Relaxed structures from a DFT study of interstitial Ni at the C core of the basal 30° Shockley partial in SiC (P63mc)

They can include metastable forms and reference structures, such as a clean host or a free molecule. Learned potentials proposed many of the starting structures, and made any amorphous part.

The defect in the dipole's cell (C448NiSi448, charge +2), relaxed in r2SCAN:
897
Lattice="19.1785 -20.1684 -0.681 18.2296 20.1684 0.7312 0 0 12.3107" pbc="T T T"
Si 20.82 -2.2 0.135
C 15.396 -0.327 0.082
C 17.267 -17.957 0.189
Si 20.83 -17.331 0.195
C 20.885 -15.442 0.248
C 20.898 -5.353 0.242
Si 19.107 -4.73 0.229
C 19.055 -2.833 0.159
C 24.436 -2.798 0.188
Si 15.497 -2.22 0.192
Si 26.213 -2.149 0.208
C 15.551 -15.434 0.283
Si 19.111 -14.808 0.258
C 19.14 -12.913 0.29
C 24.502 -12.928 0.314
Si 15.585 -12.287 0.324
Si 20.924 -12.289 0.291
C 15.592 -10.403 0.325
C 20.932 -10.397 0.302
Si 17.369 -9.772 0.302
Si 22.713 -9.763 0.323
C 17.362 -7.879 0.284
C 22.706 -7.861 0.317
Si 15.583 -7.263 0.299
Si 20.918 -7.245 0.284
C 15.564 -5.375 0.272
Si 13.785 -4.76 0.313
Si 24.473 -4.699 0.279
C 13.745 -2.861 0.276
Si 10.255 -2.329 0.349
C 13.805 -12.902 0.363
C 10.257 -10.39 0.428
C 26.287 -10.402 0.383
Si 12.036 -9.774 0.376
Si 28.07 -9.767 0.448
C 12.033 -7.891 0.357
Si 10.252 -7.286 0.42
Si 26.284 -7.214 0.391
C 10.25 -5.41 0.425
C 26.28 -5.3 0.358
C 28.066 -7.855 0.474
Si 8.478 -4.786 0.501
Si 29.895 -4.702 0.538
C 8.487 -2.9 0.543
C 31.671 -5.349 0.592
C 29.936 -2.8 0.595
Si 8.584 0.207 0.616
C 3.215 -2.845 0.667
Si 4.991 -2.225 0.655
Si 31.753 -2.194 0.683
C 5.067 -0.329 0.754
C 31.874 -0.297 0.828
Si 3.316 0.312 0.779
Si 35.418 0.322 0.833
Si 30.147 0.353 0.896
C 3.422 2.202 0.875
C 8.862 2.112 0.983
C 30.203 2.245 1.02
Si 7.032 2.784 0.95
Si 33.741 2.848 0.957
C 7.093 4.679 0.997
Si 5.298 5.338 0.964
Si 7.108 7.865 1.039
Si 28.487 2.975 1.143
Si 10.698 5.309 1.115
Si 32.019 5.378 1.067
C 10.689 7.216 1.121
C 12.498 4.696 1.248
C 28.488 4.825 1.163
Si 26.708 5.425 1.243
C 26.708 7.299 1.233
Si 12.474 7.857 1.202
Si 28.487 7.907 1.173
C 12.464 9.755 1.213
Si 24.925 10.401 1.229
C 24.928 12.282 1.225
Si 12.472 12.923 1.245
C 24.997 2.256 1.322
Si 12.553 2.816 1.328
C 23.182 4.755 1.324
Si 16.08 5.353 1.323
Si 21.403 5.376 1.343
C 16.052 7.247 1.28
C 21.384 7.266 1.309
Si 17.829 7.879 1.302
Si 23.153 7.9 1.285
C 17.817 9.766 1.291
C 23.149 9.778 1.267
Si 14.249 10.391 1.259
Si 19.596 10.4 1.292
C 14.252 12.292 1.279
C 19.602 12.293 1.3
Si 17.826 12.916 1.307
Si 23.156 12.908 1.272
C 17.85 14.805 1.338
C 23.171 14.791 1.303
Si 16.08 15.438 1.336
Si 21.406 15.43 1.338
C 14.347 2.197 1.416
C 19.708 2.216 1.429
Si 17.921 2.84 1.425
Si 23.219 2.87 1.376
C 17.866 4.727 1.356
C 16.128 17.334 1.396
Si 17.919 17.964 1.415
C 23.348 -0.297 1.535
Si 19.811 0.322 1.537
Si 25.069 0.362 1.452
Ni 10.61 0.905 1.508
C 17.998 19.859 1.494
C 18.062 -0.321 1.574
Si 14.461 0.311 1.597
C 19.928 -17.959 1.72
Si 18.165 -17.327 1.737
C 16.396 -2.846 1.731
C 21.733 -2.822 1.696
Si 18.154 -2.211 1.686
Si 23.502 -2.184 1.693
C 12.657 -0.346 1.681
C 18.214 -15.439 1.792
Si 16.446 -14.803 1.822
Si 21.788 -14.813 1.797
C 21.817 -12.915 1.828
Si 18.251 -12.289 1.833
C 18.26 -10.401 1.839
Si 20.038 -9.768 1.838
C 14.694 -7.88 1.847
C 20.031 -7.871 1.824
Si 18.248 -7.254 1.816
C 18.227 -5.364 1.78
C 23.582 -5.334 1.819
Si 16.444 -4.741 1.792
Si 21.782 -4.719 1.776
C 27.203 -2.725 1.82
Si 12.826 -2.244 1.81
C 16.47 -12.912 1.853
Si 12.924 -12.273 1.913
Si 23.604 -12.293 1.85
C 12.927 -10.397 1.906
C 23.609 -10.396 1.868
Si 14.703 -9.771 1.866
Si 25.392 -9.76 1.913
C 25.387 -7.848 1.919
Si 12.914 -7.268 1.884
Si 23.597 -7.232 1.86
C 12.894 -5.379 1.868
Si 27.19 -4.662 1.904
Si 9.363 -9.773 1.976
C 9.361 -7.897 1.964
Si 7.588 -7.276 2.025
Si 28.965 -7.226 2.031
C 7.596 -5.398 2.049
C 28.975 -5.318 2.046
Si 11.114 -4.763 1.95
C 11.066 -2.83 1.963
Si 5.833 -4.754 2.109
Si 7.651 -2.269 2.129
Si 29.044 -2.17 2.132
Si 32.581 -4.723 2.155
C 5.868 -2.86 2.169
C 32.629 -2.824 2.221
Si 2.343 -2.209 2.218
C 7.785 -0.374 2.222
Si 34.43 -2.202 2.262
C 2.414 -0.314 2.296
Si 0.661 0.319 2.316
Si 5.994 0.284 2.295
C 29.252 -0.29 2.428
C 34.517 -0.306 2.36
Si 32.764 0.332 2.393
Si 27.622 0.552 2.408
Si 4.333 2.823 2.433
C 6.118 2.172 2.454
C 32.844 2.22 2.491
C 4.392 4.714 2.488
Si 31.098 2.867 2.561
C 9.785 4.678 2.628
C 31.125 4.752 2.612
Si 7.987 5.325 2.562
C 8.004 7.228 2.584
C 27.614 2.365 2.703
Si 9.746 2.803 2.678
Si 29.372 5.422 2.693
C 29.375 7.296 2.704
Si 9.791 7.854 2.651
C 9.786 9.757 2.677
Si 11.569 10.394 2.742
Si 25.844 2.927 2.83
C 25.827 4.794 2.801
Si 13.399 5.334 2.795
Si 24.052 5.402 2.847
C 13.375 7.232 2.757
C 18.721 7.256 2.848
C 24.043 7.284 2.822
Si 15.156 7.869 2.807
Si 20.493 7.887 2.846
Si 25.816 7.907 2.779
C 15.143 9.76 2.804
C 20.485 9.771 2.83
C 25.815 9.779 2.76
Si 16.925 10.396 2.827
Si 22.261 10.404 2.811
C 11.569 12.301 2.769
C 16.93 12.292 2.841
C 22.266 12.291 2.813
Si 15.152 12.916 2.828
Si 20.493 12.915 2.84
C 11.592 2.151 2.876
C 22.358 2.231 2.934
Si 15.246 2.829 2.949
C 15.192 4.715 2.863
C 20.528 4.737 2.894
Si 18.746 5.364 2.888
C 15.176 14.809 2.859
C 20.514 14.802 2.871
Si 18.746 15.436 2.887
C 18.791 17.33 2.945
C 26.055 -0.249 3.01
C 17.039 2.206 2.973
Si 20.577 2.85 2.954
C 15.402 -0.334 3.126
C 20.705 -0.312 3.096
Si 17.154 0.311 3.087
Si 22.449 0.338 3.053
C 19.053 -2.834 3.238
Si 20.818 -2.2 3.215
C 17.267 -17.956 3.266
Si 20.83 -17.331 3.271
C 20.885 -15.441 3.326
Si 19.111 -14.807 3.336
C 15.564 -5.376 3.346
C 20.897 -5.353 3.321
Si 19.106 -4.73 3.308
C 13.743 -2.867 3.334
C 24.449 -2.788 3.265
Si 15.495 -2.226 3.256
Si 26.234 -2.13 3.288
C 15.551 -15.433 3.36
C 13.805 -12.903 3.441
C 19.14 -12.913 3.367
C 24.497 -12.921 3.392
Si 15.586 -12.287 3.4
Si 20.924 -12.289 3.368
C 15.592 -10.403 3.399
C 20.932 -10.397 3.379
Si 17.369 -9.772 3.378
Si 22.713 -9.763 3.401
C 12.033 -7.892 3.434
C 17.363 -7.879 3.36
C 22.706 -7.862 3.395
Si 15.584 -7.263 3.376
Si 20.918 -7.245 3.362
C 26.282 -5.3 3.435
Si 13.785 -4.763 3.385
Si 24.478 -4.693 3.356
Si 11.78 0.21 3.37
C 10.256 -10.388 3.506
C 26.287 -10.401 3.461
Si 12.036 -9.774 3.452
Si 28.07 -9.767 3.526
Si 10.252 -7.288 3.488
Si 26.284 -7.214 3.468
C 10.247 -5.415 3.497
C 28.067 -7.855 3.551
Si 8.474 -4.793 3.59
Si 29.893 -4.703 3.619
Si 10.223 -2.32 3.615
C 31.67 -5.349 3.67
C 8.471 -2.916 3.654
C 3.215 -2.845 3.74
C 29.932 -2.8 3.682
Si 4.991 -2.224 3.727
Si 31.747 -2.189 3.766
C 5.068 -0.328 3.806
Si 3.316 0.312 3.841
C 31.853 -0.292 3.919
Si 8.587 0.266 3.855
Si 35.42 0.322 3.912
Si 30.107 0.362 3.991
C 3.422 2.203 3.951
Si 7.017 2.81 4.036
Si 33.741 2.849 4.034
Si 5.292 5.348 4.045
C 8.796 2.149 4.104
C 30.205 2.244 4.103
C 7.077 4.7 4.077
Si 32.02 5.378 4.145
Si 7.107 7.865 4.119
C 10.205 -0.51 4.221
Si 28.482 2.936 4.227
C 28.485 4.803 4.245
Si 10.701 5.311 4.204
C 10.691 7.217 4.2
C 12.499 4.677 4.318
Si 26.711 5.42 4.321
C 26.709 7.296 4.311
Si 12.474 7.857 4.28
Si 28.486 7.909 4.251
C 12.465 9.755 4.29
C 23.149 9.778 4.344
Si 14.249 10.391 4.337
Si 24.925 10.401 4.306
C 24.928 12.283 4.302
Si 12.472 12.923 4.322
Si 23.156 12.909 4.348
C 24.999 2.264 4.396
Si 12.542 2.786 4.43
C 17.865 4.725 4.434
C 23.182 4.755 4.401
Si 16.079 5.352 4.402
Si 21.404 5.377 4.42
C 16.052 7.246 4.358
C 21.384 7.266 4.387
Si 17.829 7.878 4.38
Si 23.153 7.9 4.362
C 17.817 9.766 4.369
Si 19.596 10.4 4.37
C 14.252 12.292 4.357
C 19.602 12.293 4.378
Si 17.826 12.915 4.385
C 17.851 14.805 4.417
C 23.172 14.792 4.377
Si 16.08 15.438 4.414
Si 21.406 15.43 4.414
Si 25.11 0.379 4.512
C 14.356 2.186 4.488
C 19.706 2.215 4.507
Si 17.918 2.837 4.504
Si 23.221 2.871 4.451
C 16.129 17.334 4.474
Si 17.92 17.964 4.494
C 23.371 -0.289 4.599
Si 19.801 0.321 4.616
C 17.998 19.859 4.574
C 18.045 -0.321 4.652
Si 14.547 0.293 4.663
C 19.93 -17.96 4.798
Si 18.165 -17.328 4.815
C 16.386 -2.843 4.808
C 21.738 -2.82 4.771
Si 18.147 -2.211 4.763
Si 23.507 -2.178 4.766
C 12.859 -0.383 4.772
C 18.214 -15.439 4.869
Si 16.446 -14.803 4.9
Si 21.785 -14.809 4.876
C 16.469 -12.911 4.931
C 21.815 -12.913 4.906
Si 18.251 -12.289 4.911
Si 23.603 -12.292 4.929
C 18.259 -10.401 4.917
C 23.609 -10.395 4.947
Si 14.708 -9.778 4.944
Si 20.038 -9.768 4.916
C 14.706 -7.894 4.924
C 20.03 -7.871 4.902
Si 18.247 -7.254 4.894
Si 23.597 -7.232 4.937
C 12.928 -5.419 4.945
C 18.224 -5.364 4.858
C 23.584 -5.334 4.894
Si 16.439 -4.74 4.87
Si 21.785 -4.718 4.852
C 27.197 -2.732 4.9
Si 12.878 -2.28 4.89
Si 12.924 -12.273 4.99
C 12.928 -10.396 4.984
Si 25.392 -9.759 4.991
C 9.364 -7.89 5.043
C 25.388 -7.847 4.997
Si 12.931 -7.289 4.961
Si 11.153 -4.842 5.024
Si 27.188 -4.664 4.982
C 11.167 -3.011 5.032
Si 9.365 -9.77 5.054
Si 7.586 -7.278 5.104
Si 28.965 -7.227 5.108
C 7.588 -5.405 5.13
C 28.973 -5.32 5.125
Si 5.826 -4.757 5.187
Si 32.582 -4.724 5.232
C 5.841 -2.869 5.248
Si 7.597 -2.25 5.209
Si 29.021 -2.157 5.213
C 32.633 -2.826 5.296
Si 2.349 -2.209 5.296
Si 34.432 -2.202 5.338
C 7.609 -0.353 5.309
C 2.431 -0.313 5.375
C 34.521 -0.306 5.435
Si 0.669 0.318 5.394
Si 5.92 0.304 5.378
C 29.161 -0.263 5.496
Si 32.772 0.333 5.463
C 6.092 2.19 5.533
Si 4.324 2.834 5.514
C 32.847 2.222 5.568
Si 31.101 2.87 5.636
C 4.384 4.722 5.567
Si 7.998 5.315 5.638
Si 9.795 2.747 5.699
C 9.796 4.656 5.703
C 31.126 4.753 5.689
C 8.007 7.224 5.662
Si 9.791 7.853 5.73
C 27.592 2.367 5.78
Si 29.373 5.424 5.763
C 13.373 7.226 5.833
C 29.376 7.297 5.778
C 9.786 9.757 5.755
C 25.816 9.781 5.837
Si 11.569 10.394 5.82
C 11.569 12.301 5.846
C 10.239 -0.523 5.932
C 11.635 2.146 5.949
Si 25.832 2.934 5.907
C 15.191 4.711 5.942
C 25.823 4.798 5.88
Si 13.396 5.325 5.873
Si 24.049 5.404 5.924
C 18.722 7.256 5.925
C 24.042 7.285 5.9
Si 15.154 7.867 5.884
Si 20.494 7.887 5.923
Si 25.817 7.907 5.855
C 15.142 9.759 5.881
C 20.486 9.772 5.907
Si 16.925 10.395 5.905
Si 22.261 10.404 5.888
C 16.93 12.291 5.919
C 22.267 12.293 5.891
Si 15.152 12.915 5.906
Si 20.494 12.916 5.918
C 15.177 14.808 5.937
C 20.516 14.803 5.949
C 22.362 2.231 6.011
Si 15.241 2.824 6.026
Si 20.579 2.85 6.03
C 20.53 4.737 5.97
Si 18.748 5.364 5.965
Si 18.748 15.436 5.965
C 18.794 17.331 6.023
C 25.968 -0.282 6.076
Si 22.458 0.338 6.121
Si 27.603 0.554 6.082
C 17.038 2.205 6.054
C 15.404 -0.333 6.238
C 20.713 -0.312 6.167
Si 11.867 0.256 6.216
Si 17.154 0.311 6.184
C 17.267 -17.957 6.344
C 19.056 -2.834 6.312
C 24.436 -2.798 6.344
Si 15.499 -2.224 6.347
Si 20.82 -2.201 6.289
Si 20.83 -17.331 6.351
C 15.551 -15.434 6.438
C 20.884 -15.441 6.404
Si 19.111 -14.807 6.414
C 19.14 -12.913 6.445
Si 20.924 -12.289 6.446
C 17.363 -7.88 6.44
Si 20.919 -7.245 6.439
C 15.565 -5.378 6.426
C 20.899 -5.353 6.397
Si 19.108 -4.731 6.384
Si 24.473 -4.699 6.434
C 13.749 -2.87 6.434
Si 26.213 -2.149 6.363
C 13.805 -12.903 6.519
C 24.5 -12.925 6.469
Si 15.585 -12.287 6.479
C 15.592 -10.403 6.48
C 20.932 -10.397 6.458
C 26.287 -10.402 6.539
Si 12.036 -9.775 6.531
Si 17.37 -9.773 6.457
Si 22.713 -9.762 6.479
C 12.032 -7.893 6.512
C 22.706 -7.861 6.473
Si 15.584 -7.264 6.454
Si 26.284 -7.214 6.546
C 26.28 -5.3 6.513
Si 13.786 -4.764 6.468
Si 10.248 -2.326 6.509
C 10.256 -10.39 6.584
Si 28.069 -9.767 6.604
C 28.066 -7.855 6.629
Si 10.252 -7.287 6.575
C 10.248 -5.413 6.582
C 31.671 -5.349 6.748
Si 8.477 -4.787 6.656
Si 29.894 -4.702 6.693
C 8.484 -2.907 6.699
C 3.216 -2.844 6.823
C 29.936 -2.8 6.75
Si 4.993 -2.222 6.811
Si 31.752 -2.194 6.838
Si 8.661 0.246 6.763
C 5.069 -0.327 6.912
Si 3.318 0.313 6.937
C 31.874 -0.297 6.984
Si 35.418 0.322 6.989
C 3.42 2.203 7.032
Si 30.147 0.353 7.052
Si 7.043 2.791 7.098
Si 33.741 2.848 7.113
Si 5.299 5.341 7.12
C 8.844 2.115 7.151
C 30.203 2.245 7.176
C 7.088 4.686 7.152
Si 32.019 5.378 7.223
Si 7.109 7.863 7.196
Si 28.487 2.975 7.298
C 28.488 4.825 7.319
Si 10.699 5.302 7.276
C 10.69 7.213 7.278
Si 28.487 7.907 7.328
C 12.498 4.684 7.405
Si 26.708 5.425 7.398
C 16.053 7.247 7.434
C 26.708 7.298 7.389
Si 12.473 7.856 7.356
Si 23.153 7.899 7.44
C 12.464 9.754 7.367
C 17.817 9.766 7.446
C 23.149 9.777 7.422
Si 14.249 10.391 7.414
Si 19.596 10.4 7.447
Si 24.925 10.4 7.385
C 14.252 12.292 7.435
C 24.928 12.282 7.381
Si 12.472 12.923 7.4
Si 23.157 12.909 7.427
C 24.997 2.256 7.477
Si 12.531 2.789 7.498
Si 23.219 2.87 7.531
C 17.868 4.727 7.51
C 23.182 4.755 7.479
Si 16.081 5.352 7.478
Si 21.403 5.376 7.498
C 21.384 7.266 7.464
Si 17.829 7.878 7.457
C 19.602 12.293 7.455
Si 17.826 12.916 7.463
C 17.85 14.805 7.494
C 23.172 14.792 7.459
Si 16.08 15.438 7.491
Si 21.407 15.431 7.494
Si 25.069 0.362 7.608
C 14.345 2.188 7.571
C 19.71 2.216 7.583
Si 17.923 2.839 7.579
C 16.128 17.334 7.551
Si 17.919 17.964 7.571
C 18.07 -0.323 7.726
C 23.348 -0.297 7.69
Si 14.466 0.297 7.748
Si 19.815 0.322 7.691
C 17.997 19.859 7.65
Si 18.158 -2.212 7.839
Si 23.502 -2.184 7.848
C 12.676 -0.358 7.841
C 19.928 -17.959 7.876
Si 18.165 -17.327 7.893
C 18.214 -15.439 7.947
C 18.229 -5.366 7.935
Si 16.446 -4.744 7.946
Si 21.782 -4.719 7.931
C 16.402 -2.85 7.884
C 21.733 -2.822 7.851
Si 16.446 -14.803 7.977
Si 21.789 -14.814 7.952
C 16.47 -12.912 8.009
C 21.817 -12.915 7.983
Si 18.252 -12.289 7.989
Si 23.604 -12.292 8.005
C 18.26 -10.402 7.995
C 23.609 -10.396 8.024
Si 14.703 -9.772 8.022
Si 20.039 -9.768 7.993
C 14.695 -7.882 8.002
C 20.032 -7.872 7.98
Si 12.914 -7.271 8.039
Si 18.249 -7.255 7.971
Si 23.597 -7.232 8.016
C 12.895 -5.384 8.022
C 23.583 -5.334 7.975
C 27.203 -2.725 7.975
Si 12.836 -2.244 7.962
Si 12.924 -12.274 8.069
C 12.927 -10.398 8.062
Si 9.363 -9.774 8.132
Si 25.392 -9.76 8.068
C 9.361 -7.898 8.12
C 25.388 -7.848 8.074
Si 11.116 -4.764 8.104
Si 27.19 -4.662 8.059
C 11.073 -2.834 8.117
Si 7.588 -7.277 8.18
Si 28.965 -7.226 8.186
C 7.597 -5.4 8.205
C 28.975 -5.318 8.202
Si 5.836 -4.751 8.264
Si 32.581 -4.723 8.31
C 5.874 -2.856 8.324
Si 7.661 -2.261 8.279
Si 29.044 -2.17 8.287
C 32.629 -2.824 8.376
Si 2.344 -2.209 8.373
Si 34.43 -2.202 8.417
C 7.823 -0.367 8.363
Si 6.019 0.288 8.439
C 2.415 -0.314 8.452
C 34.516 -0.306 8.516
Si 0.662 0.319 8.472
Si 32.763 0.332 8.548
C 29.252 -0.291 8.584
Si 27.622 0.551 8.563
C 6.122 2.175 8.605
C 32.844 2.22 8.646
Si 4.338 2.822 8.587
C 4.392 4.714 8.643
Si 31.098 2.868 8.716
Si 7.998 5.313 8.714
C 8.007 7.223 8.739
Si 9.78 2.732 8.768
C 9.792 4.647 8.779
C 31.125 4.752 8.767
Si 29.372 5.422 8.849
Si 9.791 7.853 8.806
C 9.786 9.757 8.832
C 27.614 2.365 8.859
Si 13.401 5.336 8.944
C 13.376 7.234 8.909
C 29.375 7.295 8.859
Si 25.816 7.906 8.934
C 25.815 9.778 8.916
Si 11.569 10.393 8.897
C 11.569 12.301 8.924
C 11.612 2.137 9.036
Si 25.844 2.927 8.986
C 15.194 4.715 9.016
C 20.529 4.737 9.049
C 25.827 4.793 8.956
Si 18.747 5.364 9.043
Si 24.052 5.402 9.002
C 18.721 7.256 9.003
C 24.043 7.283 8.977
Si 15.156 7.869 8.961
Si 20.493 7.887 9.001
C 15.144 9.761 8.959
C 20.485 9.771 8.985
Si 16.926 10.396 8.982
Si 22.261 10.404 8.966
C 16.931 12.292 8.996
C 22.266 12.291 8.968
Si 15.152 12.916 8.983
Si 20.493 12.915 8.995
C 15.176 14.809 9.014
C 20.514 14.802 9.026
Si 18.747 15.436 9.042
C 17.045 2.206 9.126
C 22.359 2.231 9.09
Si 15.25 2.827 9.095
Si 20.578 2.85 9.109
C 18.791 17.33 9.1
C 26.055 -0.249 9.165
Si 17.166 0.311 9.237
Si 22.45 0.338 9.209
C 15.425 -0.338 9.271
C 20.707 -0.311 9.252
C 17.267 -17.956 9.422
Si 20.833 -17.332 9.427
C 19.054 -2.834 9.394
C 24.449 -2.788 9.42
Si 15.504 -2.229 9.408
Si 20.818 -2.2 9.37
Si 26.234 -2.13 9.444
Si 11.802 0.258 9.418
C 15.552 -15.433 9.515
C 20.886 -15.442 9.481
Si 19.112 -14.808 9.491
C 19.14 -12.913 9.523
C 24.498 -12.923 9.546
Si 20.924 -12.289 9.523
C 20.932 -10.398 9.535
Si 17.37 -9.773 9.534
C 17.364 -7.88 9.516
Si 15.586 -7.265 9.531
Si 20.918 -7.245 9.517
C 15.568 -5.38 9.501
C 20.898 -5.353 9.477
Si 13.79 -4.77 9.536
Si 19.107 -4.73 9.463
Si 24.478 -4.693 9.511
C 13.756 -2.881 9.479
C 13.806 -12.903 9.596
Si 15.586 -12.287 9.555
C 15.592 -10.403 9.555
C 26.287 -10.403 9.616
Si 12.037 -9.775 9.608
Si 22.713 -9.764 9.556
C 12.033 -7.893 9.59
C 22.706 -7.862 9.551
Si 10.253 -7.289 9.643
Si 26.284 -7.214 9.623
C 26.282 -5.3 9.59
C 10.256 -10.389 9.662
Si 28.07 -9.767 9.681
C 28.067 -7.855 9.706
C 10.248 -5.417 9.651
Si 8.477 -4.793 9.743
C 31.67 -5.349 9.826
Si 29.893 -4.703 9.775
C 8.478 -2.915 9.807
C 29.932 -2.8 9.838
Si 10.233 -2.315 9.76
C 3.217 -2.844 9.895
Si 4.995 -2.224 9.878
Si 31.747 -2.189 9.921
C 5.079 -0.327 9.953
Si 3.322 0.312 9.993
Si 8.595 0.267 10
C 31.852 -0.292 10.075
Si 35.42 0.322 10.067
Si 30.107 0.363 10.146
C 3.426 2.201 10.106
C 8.81 2.142 10.237
Si 7.03 2.807 10.179
Si 33.741 2.849 10.19
C 7.08 4.696 10.231
Si 5.296 5.345 10.198
C 10.23 -0.487 10.314
C 30.204 2.244 10.258
Si 10.702 5.305 10.344
Si 32.02 5.378 10.3
Si 7.109 7.862 10.272
Si 28.482 2.936 10.383
C 28.484 4.803 10.4
C 10.691 7.215 10.353
Si 12.474 7.857 10.433
Si 28.486 7.909 10.407
C 12.464 9.755 10.445
Si 12.555 2.811 10.548
C 12.507 4.696 10.473
Si 26.71 5.42 10.476
C 16.052 7.247 10.513
C 21.384 7.266 10.542
C 26.709 7.296 10.466
Si 17.829 7.878 10.535
Si 23.153 7.9 10.518
C 17.817 9.766 10.524
C 23.149 9.778 10.499
Si 14.249 10.392 10.492
Si 19.596 10.4 10.525
Si 24.925 10.401 10.462
C 14.252 12.292 10.512
C 19.602 12.293 10.533
C 24.928 12.283 10.458
Si 12.472 12.923 10.477
Si 17.826 12.916 10.54
Si 23.156 12.909 10.502
C 23.172 14.792 10.531
C 14.367 2.19 10.638
C 24.999 2.264 10.552
Si 23.22 2.871 10.607
C 17.866 4.726 10.589
C 23.182 4.755 10.557
Si 16.08 5.352 10.555
Si 21.403 5.377 10.575
C 17.851 14.805 10.572
Si 16.08 15.438 10.569
Si 21.407 15.431 10.569
C 16.129 17.334 10.629
Si 17.92 17.963 10.649
Si 25.11 0.379 10.668
C 19.707 2.216 10.663
Si 17.92 2.838 10.657
C 17.998 19.859 10.729
C 12.895 -0.399 10.833
C 18.047 -0.32 10.81
C 23.371 -0.288 10.756
Si 14.572 0.298 10.794
Si 19.802 0.321 10.772
C 21.737 -2.819 10.927
Si 18.148 -2.21 10.919
Si 23.507 -2.177 10.922
C 19.931 -17.96 10.952
Si 18.166 -17.328 10.97
C 18.214 -15.439 11.025
Si 21.786 -14.81 11.031
Si 18.247 -7.254 11.049
C 18.224 -5.364 11.013
C 23.584 -5.334 11.05
Si 16.439 -4.74 11.026
Si 21.785 -4.718 11.008
C 16.387 -2.842 10.965
Si 12.889 -2.291 11.022
Si 16.446 -14.803 11.055
C 16.47 -12.911 11.087
C 21.817 -12.914 11.061
Si 12.924 -12.273 11.146
Si 18.251 -12.289 11.067
Si 23.604 -12.293 11.084
C 12.928 -10.396 11.14
C 18.259 -10.401 11.072
C 23.609 -10.396 11.102
Si 14.708 -9.777 11.1
Si 20.038 -9.768 11.071
Si 25.392 -9.76 11.145
C 14.706 -7.894 11.08
C 20.03 -7.871 11.058
Si 12.931 -7.288 11.117
Si 23.597 -7.232 11.092
C 12.929 -5.418 11.1
Si 27.188 -4.664 11.137
C 27.197 -2.732 11.056
Si 9.365 -9.77 11.21
C 9.364 -7.889 11.198
C 25.388 -7.847 11.152
Si 11.155 -4.841 11.176
C 11.172 -3.006 11.18
Si 7.587 -7.278 11.259
Si 28.965 -7.227 11.263
C 7.589 -5.402 11.285
C 28.973 -5.32 11.28
Si 5.825 -4.759 11.342
Si 32.582 -4.724 11.387
C 5.84 -2.871 11.403
Si 7.598 -2.266 11.356
Si 2.35 -2.209 11.45
Si 29.021 -2.157 11.368
C 7.611 -0.369 11.448
C 32.632 -2.826 11.451
Si 34.432 -2.202 11.494
C 2.433 -0.314 11.527
Si 0.67 0.318 11.548
Si 5.918 0.3 11.528
C 34.521 -0.306 11.59
Si 32.772 0.334 11.618
C 29.161 -0.263 11.651
C 6.104 2.185 11.686
C 32.847 2.221 11.723
Si 4.328 2.832 11.668
C 4.387 4.719 11.721
Si 9.797 2.757 11.808
Si 31.101 2.87 11.791
C 31.126 4.753 11.844
Si 7.998 5.314 11.789
C 8.007 7.222 11.818
C 27.592 2.367 11.935
C 9.798 4.657 11.854
Si 29.373 5.424 11.919
C 29.376 7.297 11.934
Si 9.791 7.853 11.882
C 9.786 9.756 11.91
C 25.823 4.798 12.036
Si 13.399 5.336 12.023
C 13.375 7.233 11.989
Si 15.156 7.869 12.04
Si 25.817 7.907 12.011
C 15.143 9.76 12.037
C 25.816 9.781 11.993
Si 11.569 10.394 11.975
Si 22.261 10.404 12.043
C 11.569 12.301 12.002
C 22.267 12.292 12.045
C 10.281 -0.524 12.071
C 11.664 2.157 12.073
Si 25.832 2.934 12.063
C 15.191 4.715 12.097
C 20.529 4.737 12.126
Si 18.747 5.364 12.12
Si 24.049 5.404 12.08
C 18.721 7.256 12.081
C 24.042 7.285 12.055
Si 20.494 7.887 12.079
C 20.486 9.772 12.063
Si 16.926 10.396 12.06
C 16.931 12.292 12.074
Si 15.152 12.915 12.061
Si 20.494 12.916 12.073
C 15.177 14.808 12.092
C 20.516 14.803 12.104
Si 18.748 15.436 12.12
C 25.968 -0.282 12.232
Si 11.971 0.23 12.242
Si 27.603 0.554 12.237
C 17.039 2.207 12.21
C 22.361 2.231 12.167
Si 15.245 2.829 12.175
Si 20.578 2.85 12.186
C 18.795 17.331 12.178
C 20.712 -0.311 12.325
Si 17.153 0.313 12.34
Si 22.458 0.338 12.278
